Relaxed structures from a DFT study of Sn on As's site at the coherent twin boundary on (111) in GaAs (F-43m); a rotation twin

They can include metastable forms, forms that only their symmetry keeps from distorting, and reference structures, such as a clean host or a free molecule. Many lattices were held, and may come from another functional. Learned potentials proposed many of the starting structures, and made any amorphous part.

A periodic cell with the fault and a point defect at one site (119 As, 120 Ga and 1 Sn atoms, charge -1), relaxed in r2SCAN:
240
Lattice="12.0318 -6.9465 0 0 13.8931 0 0 0 32.7749" pbc="T T T"
As 6.012 -3.471 2.442
As 10.011 -3.465 2.416
As 0.003 0 2.433
As 4.01 0 2.433
As 8.018 0.002 2.441
As 2.006 3.471 2.433
As 6.034 3.482 2.415
As 10.032 3.475 2.441
As 0.001 6.941 2.442
As 4.012 6.941 2.441
As 8.027 6.949 2.441
As 2.006 10.4 2.416
Ga 12.012 -4.619 3.235
Ga 4.034 2.328 3.234
Ga 2.007 12.71 3.235
Ga 8.02 -4.627 3.26
Ga 6.011 -1.155 3.268
Ga 10.023 -1.158 3.26
Ga 8.025 2.319 3.26
Ga 2.007 5.781 3.268
Ga 6.023 5.789 3.26
Ga 10.034 5.792 3.268
Ga 0.004 9.257 3.26
Ga 4.01 9.257 3.26
As 8.024 -4.628 5.711
As 12.024 -4.625 5.665
As 6.01 -1.153 5.72
As 10.026 -1.16 5.711
As 4.024 2.322 5.663
As 8.023 2.318 5.711
As 2.007 5.779 5.72
As 6.02 5.787 5.711
As 10.037 5.793 5.72
As 0.005 9.261 5.711
As 4.01 9.261 5.711
As 2.007 12.723 5.665
Ga 10.037 -5.777 6.543
Ga 8.017 -2.312 6.54
Ga 12.028 -2.328 6.543
Ga 2.009 1.158 6.457
Ga 6.011 1.17 6.543
Ga 10.029 1.158 6.533
Ga 4.02 4.618 6.543
Ga 8.03 4.635 6.54
Ga 2.008 8.097 6.54
Ga 6.018 8.105 6.532
Ga 0.017 11.579 6.543
Ga 3.999 11.578 6.543
As 8.014 -2.311 9.008
As 11.998 -2.29 9.013
Sn 2.007 1.157 9.002
As 6.058 1.175 9.013
As 10.028 1.158 9.001
As 8.032 4.636 9.008
As 12.028 4.587 9.013
As 4.047 4.657 9.013
As 2.007 8.094 9.008
As 6.018 8.104 9
As 9.987 8.122 9.013
As 4.017 11.534 9.013
Ga 6.004 -1.151 9.811
Ga 10.011 -1.14 9.819
Ga 8.047 2.321 9.819
Ga 12.026 2.291 9.82
Ga 2.007 5.773 9.811
Ga 6.034 5.807 9.819
Ga 10.041 5.796 9.811
Ga 4.019 9.238 9.819
Ga 7.997 9.267 9.82
Ga 11.973 -4.597 9.851
Ga 4.072 2.35 9.852
Ga 2.006 12.665 9.852
As 8.019 -4.624 12.282
As 12.002 -4.612 12.31
As 6.013 -1.155 12.274
As 10.021 -1.157 12.282
As 4.044 2.334 12.31
As 8.026 2.322 12.282
As 2.007 5.784 12.274
As 6.025 5.789 12.282
As 10.033 5.792 12.274
As 0.005 9.257 12.282
As 4.009 9.256 12.282
As 2.007 12.699 12.31
Ga 6.012 -3.472 13.092
Ga 10.015 -3.465 13.127
Ga 0.008 0.004 13.089
Ga 4.005 0.004 13.089
Ga 8.018 0.004 13.091
Ga 2.007 3.466 13.089
Ga 6.03 3.481 13.127
Ga 10.033 3.475 13.091
Ga 0 6.942 13.092
Ga 4.013 6.941 13.091
Ga 8.026 6.951 13.091
Ga 2.007 10.406 13.127
As 6.013 -3.471 15.555
As 10.013 -3.465 15.581
As 0 0 15.555
As 4.012 0 15.554
As 8.018 0.003 15.554
As 2.006 3.475 15.554
As 6.03 3.482 15.581
As 10.031 3.476 15.555
As 0 6.943 15.555
As 4.012 6.943 15.554
As 8.025 6.949 15.555
As 2.006 10.405 15.581
Ga 10.028 -5.788 16.374
Ga 4.009 -2.314 16.374
Ga 8.01 -2.308 16.383
Ga 2.005 1.158 16.368
Ga 6.015 1.159 16.374
Ga 10.027 1.158 16.367
Ga 0 4.63 16.374
Ga 4.011 4.63 16.374
Ga 8.032 4.638 16.384
Ga 2.006 8.092 16.383
Ga 6.016 8.105 16.367
Ga 0.002 11.579 16.374
As 10.025 -5.789 18.834
As 4.01 -2.315 18.834
As 8.015 -2.312 18.84
As 2.005 1.158 18.829
As 6.015 1.157 18.834
As 10.026 1.158 18.828
As -0.001 4.631 18.834
As 4.009 4.632 18.834
As 8.026 4.635 18.84
As 12.031 4.631 18.834
As 2.005 8.098 18.84
As 6.015 8.104 18.828
Ga 8.019 -4.631 19.647
Ga 2.004 -1.157 19.647
Ga 10.025 -1.157 19.647
Ga -0.001 2.315 19.647
Ga 4.009 2.315 19.647
Ga 8.021 2.316 19.647
Ga 12.03 2.314 19.647
Ga 6.015 5.789 19.647
Ga 4.01 9.261 19.647
Ga 6.011 -1.156 19.655
Ga 2.004 5.785 19.655
Ga 10.029 5.791 19.655
As 12.03 -4.631 22.103
As 2.003 -1.158 22.103
As 6.013 -1.157 22.109
As 10.025 -1.158 22.103
As 4.009 2.315 22.103
As 8.02 2.315 22.103
As 12.03 2.315 22.103
As 2.004 5.787 22.109
As 6.014 5.789 22.103
As 10.026 5.789 22.109
As 4.009 9.262 22.103
As 8.019 9.262 22.103
Ga 10.024 -3.474 22.926
Ga -0.001 0 22.928
Ga 4.007 0.001 22.928
Ga 8.019 0 22.927
Ga 12.029 0 22.927
Ga 2.003 3.471 22.928
Ga 6.014 3.473 22.927
Ga 10.025 3.472 22.927
Ga 4.009 6.946 22.927
Ga 8.019 6.947 22.927
Ga 2.003 10.419 22.926
Ga 6.013 10.419 22.927
As 10.024 -3.474 25.395
As -0.001 0 25.396
As 4.007 0 25.395
As 8.019 0 25.395
As 12.029 -0.001 25.395
As 2.003 3.471 25.395
As 6.014 3.473 25.396
As 10.025 3.472 25.395
As 4.009 6.946 25.395
As 8.019 6.946 25.395
As 2.003 10.419 25.395
As 6.014 10.419 25.395
Ga 12.03 -4.631 26.217
Ga 6.013 -1.158 26.213
Ga 10.025 -1.158 26.217
Ga 4.009 2.315 26.217
Ga 8.02 2.315 26.216
Ga 12.03 2.315 26.217
Ga 2.004 5.787 26.213
Ga 6.015 5.789 26.217
Ga 10.026 5.789 26.213
Ga 4.009 9.261 26.217
Ga 8.019 9.262 26.217
Ga 2.004 12.735 26.217
As 12.03 -4.632 28.668
As 6.012 -1.157 28.663
As 10.024 -1.158 28.668
As 4.009 2.315 28.668
As 8.021 2.315 28.668
As 12.03 2.314 28.668
As 2.004 5.785 28.663
As 6.016 5.788 28.668
As 10.028 5.789 28.663
As 4.009 9.26 28.668
As 8.019 9.262 28.668
As 2.004 12.734 28.668
Ga 8.016 -2.314 29.483
Ga 12.03 -2.315 29.486
Ga 2.004 1.157 29.489
Ga 6.016 1.157 29.486
Ga 10.026 1.157 29.49
Ga 4.01 4.631 29.486
Ga 8.024 4.633 29.483
Ga 12.03 4.63 29.486
Ga 2.004 8.098 29.483
Ga 6.015 8.104 29.49
Ga 10.025 8.103 29.486
Ga 4.01 11.576 29.486
As 10.026 -5.788 31.937
As 8.013 -2.311 31.933
As 12.03 -2.316 31.937
As 2.005 1.157 31.94
As 6.016 1.158 31.936
As 10.026 1.157 31.943
As 4.012 4.63 31.937
As 8.03 4.635 31.932
As 2.005 8.094 31.933
As 6.016 8.103 31.943
As 0.001 11.576 31.937
As 4.01 11.575 31.937
Ga 10.017 -3.468 32.747
Ga 6.026 3.478 32.746
Ga 2.006 10.408 32.747
Ga 6.014 -3.473 32.764
Ga 4.013 -0.002 32.761
Ga 8.019 0.001 32.764
Ga 2.005 3.475 32.761
Ga 10.03 3.474 32.764
Ga 0 6.943 32.764
Ga 4.011 6.943 32.764
Ga 8.024 6.948 32.764
Ga -0.001 13.892 32.761

A periodic cell with the fault and a point defect at one site (119 As, 120 Ga and 1 Sn atoms, charge -1), relaxed in r2SCAN:
240
Lattice="12.0318 -6.9465 0 0 13.8931 0 0 0 32.7749" pbc="T T T"
As 6.015 -3.471 2.438
As 10.03 -3.473 2.438
As 0.003 0.001 2.444
As 4.012 -0.015 2.395
As 8.021 0.001 2.444
As 1.994 3.48 2.395
As 6.03 3.481 2.395
As 10.025 3.474 2.438
As 0.002 6.943 2.438
As 4.012 6.944 2.444
As 8.022 6.944 2.438
As 2.008 10.421 2.438
Ga 4.012 2.315 3.177
Ga 8.022 -4.631 3.25
Ga 2.014 -1.153 3.265
Ga 6.01 -1.153 3.265
Ga 10.027 -1.157 3.263
Ga 0.009 2.32 3.265
Ga 8.015 2.32 3.265
Ga 2.007 5.78 3.265
Ga 6.017 5.781 3.265
Ga 10.029 5.79 3.264
Ga 0.001 9.262 3.25
Ga 4.012 9.261 3.263
As 8.021 -4.63 5.703
As 11.992 -4.643 5.721
As 6.046 -1.185 5.721
As 10.034 -1.162 5.718
Sn 4.011 2.316 5.708
As 8.062 2.304 5.721
As 1.996 5.829 5.721
As 6.026 5.831 5.721
As 10.019 5.785 5.719
As 0 9.262 5.703
As 4.011 9.271 5.718
As 1.975 12.707 5.721
Ga 4.011 -2.302 6.53
Ga 8.035 -2.335 6.527
Ga 10.052 1.156 6.527
Ga 0.012 4.625 6.53
Ga 8.01 4.625 6.531
Ga 12.018 4.611 6.527
Ga 1.995 8.127 6.527
Ga 6.027 8.128 6.527
Ga 10.002 8.103 6.527
Ga 1.944 1.123 6.558
Ga 6.078 1.124 6.558
Ga 4.012 4.703 6.558
As 4.008 -2.305 9.01
As 8.024 -2.318 9.005
As 1.976 1.143 9.033
As 6.041 1.143 9.033
As 10.03 1.156 9.005
As 0.006 4.627 9.01
As 8.011 4.627 9.01
As 12.025 4.628 9.005
As 4.009 4.663 9.033
As 2.003 8.11 9.005
As 6.014 8.111 9.005
As 10.019 8.103 9.005
Ga 8.019 -4.63 9.825
Ga 12.023 -4.636 9.84
Ga 6.021 -1.161 9.839
Ga 10.031 -1.161 9.82
Ga 4.008 2.316 9.79
Ga 8.025 2.311 9.84
Ga 12.03 2.315 9.825
Ga 2.004 5.797 9.839
Ga 6.013 5.797 9.839
Ga 10.018 5.785 9.819
Ga 4.008 9.27 9.819
Ga 1.995 12.732 9.839
As 8.019 -4.63 12.285
As 12.022 -4.627 12.295
As 6.014 -1.165 12.295
As 10.024 -1.156 12.282
As 4.008 2.317 12.263
As 8.026 2.32 12.295
As 12.029 2.316 12.285
As 1.996 5.794 12.295
As 6.02 5.794 12.295
As 10.025 5.79 12.281
As 4.008 9.262 12.281
As 2.002 12.728 12.295
Ga 12.029 -6.946 13.099
Ga 10.019 -3.469 13.105
Ga 4.008 0.005 13.094
Ga 8.019 0 13.098
Ga 12.025 0.002 13.105
Ga 2.007 3.472 13.094
Ga 6.009 3.472 13.094
Ga 10.028 3.477 13.104
Ga 4.008 6.948 13.098
Ga 8.023 6.949 13.104
Ga 2.003 10.415 13.104
Ga 6.013 10.415 13.105
As 12.029 -6.946 15.559
As 10.021 -3.471 15.562
As 4.008 0.001 15.555
As 8.019 0.001 15.558
As 12.027 0.002 15.563
As 2.004 3.473 15.555
As 6.013 3.473 15.555
As 10.027 3.475 15.562
As 4.008 6.947 15.558
As 8.021 6.949 15.562
As 2.003 10.417 15.562
As 6.014 10.417 15.563
Ga 10.026 -5.788 16.377
Ga 4.008 -2.315 16.373
Ga 8.017 -2.314 16.377
Ga 12.03 -2.315 16.373
Ga 2.003 1.158 16.373
Ga 6.013 1.159 16.373
Ga 10.022 1.159 16.377
Ga 4.008 4.631 16.373
Ga 8.018 4.631 16.372
Ga 2.003 8.103 16.377
Ga 6.013 8.103 16.377
Ga -0.001 11.579 16.377
As 10.026 -5.788 18.834
As 4.009 -2.315 18.83
As 8.019 -2.315 18.834
As 2.004 1.158 18.83
As 6.014 1.158 18.83
As 10.024 1.158 18.834
As -0.001 4.631 18.83
As 4.009 4.631 18.83
As 8.02 4.631 18.83
As 2.004 8.104 18.834
As 6.015 8.103 18.833
As 0 11.578 18.834
Ga 8.02 -4.631 19.649
Ga 2.005 -1.157 19.649
Ga 6.013 -1.158 19.649
Ga 10.026 -1.158 19.649
Ga 0 2.316 19.649
Ga 4.009 2.316 19.648
Ga 8.019 2.317 19.648
Ga 12.03 2.315 19.649
Ga 2.004 5.788 19.649
Ga 6.015 5.787 19.648
Ga 10.025 5.789 19.649
Ga 4.009 9.263 19.649
As 8.022 -4.631 22.102
As 2.007 -1.158 22.102
As 6.015 -1.158 22.102
As 10.027 -1.158 22.102
As 0.001 2.316 22.102
As 4.011 2.315 22.101
As 8.021 2.317 22.102
As 2.005 5.788 22.102
As 6.017 5.788 22.102
As 10.027 5.789 22.102
As 0 9.262 22.102
As 4.011 9.262 22.102
Ga 6.016 -3.474 22.927
Ga 10.026 -3.474 22.927
Ga 0.001 0 22.924
Ga 4.011 0 22.927
Ga 8.021 0 22.923
Ga 2.006 3.472 22.928
Ga 6.016 3.473 22.928
Ga 10.027 3.473 22.927
Ga 0 6.946 22.928
Ga 4.011 6.945 22.923
Ga 8.022 6.947 22.927
Ga 2.005 10.419 22.927
As 6.018 -3.475 25.393
As 10.028 -3.473 25.393
As 0.005 0.001 25.389
As 4.013 0 25.393
As 8.021 0.001 25.388
As 2.008 3.473 25.394
As 6.018 3.473 25.394
As 10.03 3.474 25.393
As 0.001 6.947 25.394
As 4.013 6.943 25.388
As 8.024 6.947 25.393
As 2.008 10.419 25.393
Ga 8.024 -4.631 26.218
Ga 2.008 -1.158 26.214
Ga 6.019 -1.158 26.214
Ga 10.025 -1.155 26.211
Ga 0.003 2.315 26.215
Ga 4.014 2.315 26.218
Ga 8.024 2.315 26.214
Ga 2.008 5.789 26.214
Ga 6.019 5.789 26.214
Ga 10.034 5.791 26.211
Ga 0.003 9.262 26.218
Ga 4.014 9.257 26.211
As 8.024 -4.632 28.669
As 2.009 -1.159 28.663
As 6.018 -1.159 28.663
As 10.021 -1.153 28.659
As 0.003 2.316 28.663
As 4.013 2.315 28.668
As 8.024 2.316 28.663
As 2.007 5.788 28.663
As 6.02 5.788 28.663
As 10.038 5.793 28.658
As 0.003 9.262 28.668
As 4.013 9.252 28.658
Ga 10.032 -5.787 29.489
Ga 8.021 -2.315 29.489
Ga 12.025 -2.31 29.472
Ga 2.007 1.156 29.488
Ga 6.02 1.157 29.488
Ga 10.028 1.159 29.489
Ga 4.014 4.633 29.488
Ga 8.034 4.637 29.471
Ga 2.007 8.102 29.489
Ga 6.019 8.102 29.489
Ga 0.006 11.578 29.489
Ga 4.014 11.566 29.472
As 10.032 -5.787 31.941
As 8.02 -2.314 31.941
As 12.018 -2.307 31.915
As 2.009 1.158 31.936
As 6.017 1.158 31.936
As 10.026 1.16 31.941
As 4.013 4.629 31.936
As 8.039 4.64 31.915
As 2.007 8.1 31.941
As 6.019 8.1 31.941
As 0.006 11.578 31.941
As 4.013 11.559 31.915
Ga 4.013 -0.026 32.738
Ga 1.985 3.486 32.738
Ga 6.041 3.486 32.738
Ga 10.027 -3.469 32.761
Ga 0.006 0.002 32.766
Ga 8.02 0.002 32.766
Ga 12.03 -0.001 32.761
Ga 10.031 3.477 32.761
Ga 4.013 6.942 32.766
Ga 8.028 6.946 32.761
Ga 2.01 10.416 32.761
Ga 6.016 10.417 32.761

A periodic cell with the fault and a point defect at one site (119 As, 120 Ga and 1 Sn atoms, charge -1), relaxed in r2SCAN:
240
Lattice="12.0318 -6.9465 0 0 13.8931 0 0 0 32.7749" pbc="T T T"
As 10.024 -3.472 2.434
As 0.003 -0.001 2.438
As 4.013 0 2.437
As 8.022 0 2.438
As 12.029 0.001 2.434
As 2.008 3.472 2.437
As 6.017 3.472 2.438
As 10.033 3.475 2.434
As 4.013 6.944 2.438
As 8.028 6.948 2.434
As 2.008 10.413 2.434
As 6.018 10.414 2.434
Ga 8.023 -4.632 3.261
Ga 12.03 -4.628 3.252
Ga 6.017 -1.165 3.252
Ga 10.027 -1.158 3.261
Ga 4.013 2.314 3.269
Ga 8.028 2.319 3.252
Ga 2.002 5.79 3.252
Ga 6.024 5.79 3.252
Ga 10.031 5.789 3.261
Ga 0.002 9.261 3.261
Ga 4.013 9.259 3.261
Ga 2.009 12.728 3.252
As 8.024 -4.632 5.711
As 12.025 -4.627 5.696
As 6.018 -1.168 5.697
As 10.028 -1.158 5.711
As 4.013 2.315 5.714
As 8.032 2.319 5.697
As 1.999 5.793 5.697
As 6.026 5.793 5.697
As 10.029 5.788 5.711
As 0.002 9.261 5.71
As 4.013 9.261 5.711
As 2.007 12.725 5.697
Ga 10.029 -5.789 6.539
Ga 4.013 -2.316 6.54
Ga 8.023 -2.316 6.54
Ga 1.99 1.147 6.514
Ga 6.036 1.147 6.515
Ga 10.029 1.158 6.539
Ga 0.003 4.63 6.54
Ga 8.023 4.63 6.54
Ga 4.013 4.651 6.515
Ga 2.007 8.104 6.539
Ga 6.019 8.104 6.539
Ga 0.003 11.577 6.539
As 10.03 -5.789 9.004
As 4.012 -2.312 9.006
As 8.021 -2.315 9.004
As 1.995 1.15 8.96
As 6.029 1.15 8.96
As 10.026 1.158 9.004
As 0.005 4.629 9.006
As 4.012 4.644 8.96
As 8.019 4.628 9.006
As 2.007 8.102 9.004
As 6.017 8.102 9.004
As 0.003 11.578 9.003
Ga 8.022 -4.632 9.822
Ga 10.029 -1.16 9.826
Ga 2.006 -1.15 9.832
Ga 6.017 -1.15 9.832
Ga 0.009 2.31 9.832
Ga 4.011 2.314 9.753
Ga 8.014 2.31 9.832
Ga 2.015 5.783 9.832
Ga 6.009 5.783 9.832
Ga 10.026 5.787 9.826
Ga 0.001 9.261 9.822
Ga 4.012 9.263 9.826
As 8.023 -4.631 12.275
As 11.993 -4.618 12.287
As 6.025 -1.198 12.288
As 10.021 -1.154 12.28
Sn 4.011 2.315 12.285
As 8.062 2.329 12.288
As 1.976 5.815 12.287
As 6.048 5.816 12.287
As 10.034 5.793 12.28
As 0.002 9.261 12.275
As 4.012 9.254 12.28
As 1.998 12.694 12.288
Ga 10.004 -3.469 13.09
Ga 4.011 -0.071 13.123
Ga 0.011 0.005 13.087
Ga 8.012 0.006 13.087
Ga 12.017 0.017 13.089
Ga 1.944 3.507 13.123
Ga 6.078 3.508 13.122
Ga 10.051 3.477 13.09
Ga 4.011 6.935 13.087
Ga 8.037 6.964 13.09
Ga 1.999 10.397 13.09
Ga 6.024 10.398 13.089
As 10.023 -3.468 15.555
As 0.004 0.002 15.55
As 4.011 -0.038 15.584
As 8.018 0.002 15.55
As 12.025 0 15.555
As 1.973 3.492 15.584
As 6.049 3.492 15.584
As 10.03 3.479 15.555
As 4.011 6.942 15.55
As 8.028 6.946 15.555
As 2.009 10.414 15.555
As 6.012 10.414 15.555
Ga 10.029 -5.785 16.365
Ga 8.015 -2.315 16.365
Ga 12.018 -2.308 16.402
Ga 2.012 1.162 16.363
Ga 6.009 1.162 16.362
Ga 10.024 1.162 16.365
Ga 4.011 4.623 16.362
Ga 8.034 4.638 16.402
Ga 2.003 8.099 16.365
Ga 6.018 8.1 16.365
Ga 0.005 11.578 16.365
Ga 4.01 11.562 16.402
As 10.028 -5.786 18.829
As 8.017 -2.314 18.828
As 2.004 1.158 18.829
As 6.015 1.158 18.828
As 10.023 1.16 18.829
As 4.009 4.632 18.828
As 2.004 8.101 18.829
As 6.015 8.101 18.828
As 0.002 11.579 18.829
As 12.018 -2.308 18.856
As 8.033 4.639 18.856
As 4.009 11.563 18.856
Ga 8.019 -4.631 19.641
Ga 2.005 -1.156 19.648
Ga 6.014 -1.157 19.648
Ga 0 2.316 19.648
Ga 4.01 2.316 19.642
Ga 8.018 2.316 19.648
Ga 12.03 2.315 19.642
Ga 2.004 5.788 19.648
Ga 6.014 5.788 19.648
Ga 10.015 -1.152 19.657
Ga 10.036 5.795 19.656
Ga 4.009 9.25 19.657
As 8.019 -4.631 22.101
As 12.03 -4.631 22.106
As 2.003 -1.157 22.107
As 6.014 -1.157 22.106
As 10.019 -1.155 22.112
As 4.009 2.316 22.102
As 8.019 2.315 22.106
As 12.03 2.316 22.101
As 2.004 5.789 22.106
As 6.013 5.789 22.106
As 10.03 5.792 22.112
As 4.009 9.256 22.112
Ga 10.023 -3.473 22.925
Ga 0 0.002 22.933
Ga 4.008 0 22.926
Ga 8.016 0.002 22.933
Ga 12.029 0.001 22.926
Ga 2.003 3.473 22.925
Ga 6.013 3.473 22.926
Ga 10.025 3.473 22.925
Ga 4.008 6.943 22.933
Ga 8.019 6.947 22.925
Ga 2.003 10.419 22.926
Ga 6.014 10.419 22.926
As 6.015 -3.473 25.396
As 10.025 -3.474 25.396
As 0 0.001 25.402
As 4.009 0.001 25.397
As 8.019 0.001 25.401
As 12.03 0 25.397
As 2.004 3.473 25.397
As 6.014 3.473 25.397
As 10.025 3.473 25.396
As 4.009 6.946 25.401
As 8.019 6.947 25.396
As 2.003 10.42 25.396
Ga 8.02 -4.631 26.216
Ga 2.005 -1.157 26.217
Ga 6.014 -1.158 26.217
Ga 10.026 -1.158 26.216
Ga -0.001 2.317 26.217
Ga 4.01 2.316 26.217
Ga 8.02 2.317 26.217
Ga 2.003 5.788 26.217
Ga 6.016 5.788 26.217
Ga 10.025 5.789 26.216
Ga -0.001 9.262 26.216
Ga 4.009 9.263 26.216
As 8.021 -4.632 28.668
As 2.006 -1.158 28.67
As 6.014 -1.158 28.67
As 10.026 -1.158 28.669
As 0 2.316 28.67
As 4.01 2.315 28.67
As 8.02 2.316 28.669
As 2.005 5.787 28.67
As 6.016 5.788 28.67
As 10.026 5.788 28.669
As 0 9.262 28.669
As 4.01 9.262 28.669
Ga 10.027 -5.789 29.486
Ga 4.011 -2.316 29.489
Ga 8.02 -2.316 29.486
Ga 2.005 1.157 29.488
Ga 6.016 1.158 29.488
Ga 10.026 1.158 29.486
Ga 0 4.631 29.489
Ga 4.011 4.631 29.488
Ga 8.021 4.631 29.489
Ga 2.005 8.103 29.486
Ga 6.016 8.104 29.486
Ga 0 11.578 29.486
As 10.029 -5.789 31.939
As 4.012 -2.317 31.942
As 8.021 -2.316 31.939
As 2.006 1.157 31.941
As 6.017 1.157 31.941
As 10.026 1.158 31.939
As 0.001 4.63 31.942
As 4.012 4.63 31.941
As 8.023 4.63 31.941
As 2.006 8.101 31.939
As 6.017 8.102 31.939
As 0.003 11.577 31.939
Ga 10.025 -3.473 32.758
Ga 0.001 -0.001 32.762
Ga 4.012 0 32.762
Ga 8.023 -0.001 32.761
Ga 2.007 3.472 32.762
Ga 6.017 3.472 32.762
Ga 10.03 3.474 32.758
Ga -0.001 6.947 32.759
Ga 4.012 6.946 32.761
Ga 8.025 6.947 32.758
Ga 2.007 10.416 32.758
Ga 6.017 10.416 32.759
